Relaxed surfaces of Ta5Bi2Hg (P4/mmm)

Miller indices refer to the conventional cell with roughly a = 3.4 Å, c = 15.5 Å. A slab's termination, or an adsorbate's site, needn't be the most stable one. Unless it was free, the lattice is the bulk crystal's, which may come from another functional.

A (001) slab (2 Bi, 1 Hg and 5 Ta atoms), relaxed in r2SCAN with the first 3 atoms held:
8
Lattice="3.4453 0 0 0 3.4453 0 0 0 27.4858" pbc="T T F"
Ta 0 0 12.158
Ta 1.723 1.723 13.603
Ta 0 0 15.2
Hg 0 0 7.501
Bi 1.723 1.723 10.375
Ta 1.723 1.723 16.795
Ta 0 0 18.238
Bi 1.723 1.723 20.017

A (001) slab (4 Bi, 2 Hg and 10 Ta atoms), relaxed in r2SCAN:
16
Lattice="3.4453 0 0 0 6.8905 0 0 0 30.399" pbc="T T F"
Hg 0 0 7.564
Bi 1.723 1.726 10.374
Bi 1.723 5.164 10.374
Ta 0 0 12.149
Ta 0 3.445 12.162
Ta 1.723 1.721 13.603
Ta 1.723 5.169 13.603
Ta 0 0 15.196
Ta 0 3.445 15.203
Ta 1.723 1.724 16.796
Ta 1.723 5.167 16.796
Ta 0 0 18.237
Ta 0 3.445 18.25
Bi 1.723 1.719 20.025
Bi 1.723 5.171 20.025
Hg 0 3.445 22.835
